Relaxed surfaces of Ba4HfO6 (R-3c)

Miller indices refer to the conventional cell with roughly a = 10.4 Å, c = 13.2 Å. A slab's termination, or an adsorbate's site, needn't be the most stable one. Unless it was free, the lattice is the bulk crystal's, which may come from another functional.

A (01-12) slab (16 Ba, 4 Hf and 24 O atoms), relaxed in r2SCAN with the first 16 atoms held:
44
Lattice="7.3829 0 0 0 10.3904 0 0 0 26.2903" pbc="T T F"
Ba 2.717 1.877 11.25
Ba 6.408 3.318 11.25
O 2.997 6.906 11.647
O 6.688 8.679 11.647
O 0.258 1.035 12.33
O 3.949 4.161 12.33
Ba 5.359 0 13.145
Ba 1.667 5.195 13.145
Ba 5.359 6.635 13.145
Ba 1.667 8.95 13.145
O 3.077 1.035 13.96
O 6.769 4.161 13.96
O 0.338 6.906 14.644
O 4.029 8.679 14.644
Ba 0.618 1.877 15.041
Ba 4.31 3.318 15.041
Ba 5.388 1.384 8.296
Ba 1.697 3.811 8.296
O 2.789 6.153 8.846
O 6.481 9.432 8.846
O 0.212 1.792 9.329
O 3.903 3.403 9.329
Ba 0.519 7.123 9.843
Ba 4.211 8.463 9.843
O 5.519 5.9 10.438
O 1.827 9.686 10.438
Hf 3.627 5.22 10.454
Hf 7.318 10.366 10.454
O 5.151 0.782 10.637
O 1.46 4.413 10.637
O 5.519 0.636 15.578
O 1.828 4.559 15.578
Hf 3.591 0.044 15.788
Hf 7.283 5.152 15.788
O 5.13 5.891 16.031
O 1.439 9.695 16.031
Ba 2.662 7.116 16.392
Ba 6.353 8.47 16.392
O 2.875 1.62 16.868
O 6.567 3.575 16.868
O 0.121 6.313 17.544
O 3.812 9.272 17.544
Ba 1.895 0.154 18.372
Ba 5.586 5.041 18.372

A (01-12) slab (16 Ba, 4 Hf and 24 O atoms), relaxed in r2SCAN with the first 16 atoms held:
44
Lattice="7.3829 0 0 0 10.3904 0 0 0 26.2903" pbc="T T F"
Ba 2.717 1.877 11.25
Ba 6.408 3.318 11.25
O 2.997 6.906 11.647
O 6.688 8.679 11.647
O 0.258 1.035 12.33
O 3.949 4.161 12.33
Ba 5.359 0 13.145
Ba 1.667 5.195 13.145
Ba 5.359 6.635 13.145
Ba 1.667 8.95 13.145
O 3.077 1.035 13.96
O 6.769 4.161 13.96
O 0.338 6.906 14.644
O 4.029 8.679 14.644
Ba 0.618 1.877 15.041
Ba 4.31 3.318 15.041
Ba 1.451 10.17 7.888
Ba 1.722 3.878 8.292
O 2.835 6.243 8.848
O 6.866 9.241 8.774
O 0.612 1.588 9.295
O 3.769 3.492 9.434
Ba 4.372 8.447 9.844
Ba 0.599 7.054 10.002
O 1.892 9.642 10.255
Hf 7.159 0.044 10.496
Hf 3.648 5.234 10.462
O 5.534 5.911 10.488
O 5.254 0.649 10.67
O 1.356 4.47 10.664
O 5.67 0.725 15.627
O 1.772 4.546 15.621
Hf 7.25 5.151 15.794
O 1.492 9.675 15.802
Hf 3.379 10.351 15.829
O 5.134 5.943 16.035
Ba 6.427 8.532 16.288
Ba 2.654 7.139 16.446
O 3.258 1.704 16.857
O 6.415 3.607 16.995
O 4.192 9.342 17.442
O 0.16 6.345 17.516
Ba 5.305 1.317 17.999
Ba 5.575 5.416 18.403

A (01-11) slab (40 Ba, 10 Hf and 60 O atoms), relaxed in r2SCAN with the first 36 atoms held:
110
Lattice="10.3904 0 0 -5.1952 15.7369 0 0 0 28.1036" pbc="T T F"
O 6.906 8.006 11.852
Hf 0 3.631 12.206
Ba 3.318 4.658 12.614
O -1.711 14.992 12.561
O 9.714 1.711 12.801
O 4.519 2.07 12.842
O 4.161 7.336 12.813
Ba -1.44 9.759 12.821
Ba 5.195 9.759 12.821
O 4.161 12.182 12.83
Ba 3.318 14.861 13.029
O 8.679 4.526 13.082
Hf 5.195 0.151 13.437
Ba 1.877 1.178 13.845
O -3.484 11.512 13.791
O 1.035 3.856 14.044
O 0.677 13.968 14.031
Ba 0 6.279 14.052
Ba 6.635 6.279 14.052
O 1.035 8.702 14.06
O -4.519 14.327 14.073
O 6.906 1.046 14.313
Ba 1.877 11.38 14.259
Hf 5.195 12.407 14.667
O -1.711 8.032 15.022
Ba -1.877 13.434 15.075
O 4.161 0.376 15.274
Ba 5.195 2.799 15.282
Ba 8.95 2.799 15.282
O 4.161 5.221 15.29
O 4.519 10.487 15.261
O -0.677 10.847 15.303
Ba 3.318 7.9 15.489
O 3.484 13.302 15.543
Hf 0 8.927 15.897
O 6.906 4.551 16.252
Ba 0.072 8.436 7.5
O 4.065 15.359 7.81
O -1.264 10.351 7.856
Ba -2.032 12.739 8.106
O 5.569 12.206 8.562
O 3.318 3.179 8.73
O 1.523 9.798 8.742
Ba 5.466 4.27 8.755
Hf 5.212 14.137 8.785
O 0.325 12.635 9.143
Ba 1.789 15.392 9.054
O 6.387 6.886 9.237
O -3.415 14.881 9.242
Ba 1.623 4.662 9.309
Ba 6.954 9.427 9.313
O 6.253 1.96 9.442
Hf -0.1 10.632 9.694
Ba 3.328 11.262 9.84
Ba -0.161 1.374 9.887
O -0.7 8.577 9.982
O 3.473 6.149 10.153
Ba 3.71 1.264 10.308
O -0.963 3.63 10.354
O 4.495 9.067 10.439
O -1.912 11.417 10.545
O 4.241 14.327 10.466
Ba -1.932 6.162 10.692
Hf 5.151 7.028 10.871
O 1.628 2.702 11.279
Ba 1.906 8.091 11.296
O 5.873 5.169 11.533
O 0.904 10.758 11.476
Ba -0.05 13.237 11.61
O 1.066 15.573 11.632
O 0.774 5.581 11.694
Ba 7.03 2.66 11.824
Ba -3.753 13.33 11.761
Ba 7.043 9.925 16.29
O 0.811 6.988 16.413
Ba 1.527 14.956 16.36
O 1.04 1.755 16.532
O -4.106 12.696 16.459
Ba 5.176 15.145 16.513
Ba 1.849 4.382 16.635
O 5.815 7.387 16.706
O 1.625 9.861 16.821
Hf 5.214 5.5 17.184
O 8.514 0.966 17.462
Ba -1.839 6.295 17.496
O 4.542 3.402 17.722
O -0.7 3.853 17.67
O -0.957 13.982 17.662
O -0.954 8.883 17.754
Ba 3.732 11.288 17.783
Ba 3.263 0.965 17.898
O 3.445 6.068 18.183
Ba -0.176 11.183 18.232
Hf 0.103 2.144 18.517
Ba 7.172 2.955 18.697
O 6.332 10.619 18.678
Ba 1.629 7.851 18.777
O 1.798 13.324 18.802
O 0.63 0.014 18.901
O 6.238 5.507 18.958
O 1.833 2.935 19.097
Ba -3.342 12.959 19.052
O 3.43 9.256 19.27
Hf 0.094 14.161 19.317
Ba 5.607 8.33 19.373
O 5.629 0.354 19.469
Ba 3.74 4.257 19.89
Ba 3.418 15.518 19.883
O 9.186 2.098 20.026
O -1.07 12.948 20.293

A (10-14) slab (32 Ba, 8 Hf and 48 O atoms), relaxed in r2SCAN with the first 32 atoms held:
88
Lattice="10.3904 0 0 0 12.7463 0 0 0 27.5946" pbc="T T F"
O 4.161 4.741 11.581
O 6.23 11.114 11.581
Hf 5.195 0.083 12.278
Ba 0 3.269 12.278
Ba 6.635 3.269 12.278
Hf 5.195 6.456 12.278
Ba 0 9.642 12.278
Ba 3.755 9.642 12.278
O 4.161 1.797 12.975
O 6.23 8.17 12.975
Ba 1.877 0.208 13.376
O 6.906 0.694 13.371
Ba 8.513 6.581 13.376
O 3.484 7.067 13.371
O 0.677 5.434 13.618
O 9.714 11.807 13.618
O 5.872 5.381 13.976
O 4.519 11.754 13.976
O 8.679 3.747 14.224
Ba 3.318 4.233 14.218
O 1.711 10.12 14.224
Ba 7.073 10.606 14.218
O 1.035 2.644 14.619
O 9.356 9.017 14.619
Ba 5.195 1.172 15.316
Ba 8.95 1.172 15.316
Hf 0 4.359 15.316
Ba 1.44 7.545 15.316
Ba 5.195 7.545 15.316
Hf 0 10.732 15.316
O 9.356 6.074 16.014
O 1.035 12.447 16.014
Ba 0.08 4.897 7.868
Ba 10.311 11.27 7.868
O 1.474 0.639 8.27
Ba 6.993 1.73 8.266
O 8.917 7.012 8.27
Ba 3.397 8.103 8.266
O 5.502 3.628 8.546
O 4.889 10.001 8.546
O 9.031 3.071 8.727
O 1.359 9.444 8.727
O 9.058 0.324 8.886
O 1.332 6.698 8.886
Ba 6.645 5.676 8.999
Ba 3.745 12.05 8.999
Hf 0.158 1.699 9.294
Hf 10.232 8.072 9.294
O 1.185 3.475 9.802
O 9.205 9.848 9.802
Ba 3.729 2.789 10.123
Ba 6.661 9.162 10.123
O 5.883 1.113 10.572
O 4.508 7.486 10.572
O 0.223 1.09 11.176
O 10.167 7.463 11.176
Ba 1.973 6.037 11.263
Ba 8.418 12.41 11.263
O 6.953 5.724 11.394
O 3.437 12.097 11.394
O 1.758 5.091 16.201
O 8.633 11.464 16.201
Ba 7.168 4.777 16.332
Ba 3.223 11.151 16.332
O 4.972 3.351 16.418
O 5.419 9.724 16.418
O 9.703 3.329 17.022
O 0.687 9.702 17.022
Ba 1.466 1.653 17.471
Ba 8.924 8.026 17.471
O 4.01 0.967 17.792
O 6.381 7.34 17.792
Hf 5.037 2.742 18.3
Hf 5.354 9.115 18.3
Ba 1.45 5.138 18.596
Ba 8.94 11.511 18.596
O 6.527 4.117 18.708
O 3.863 10.49 18.708
O 6.555 1.371 18.867
O 3.836 7.744 18.867
O 10.084 0.813 19.049
O 0.306 7.187 19.049
Ba 8.592 2.711 19.328
O 3.722 3.803 19.325
Ba 1.798 9.085 19.328
O 6.669 10.176 19.325
Ba 5.275 5.918 19.727
Ba 5.116 12.291 19.727
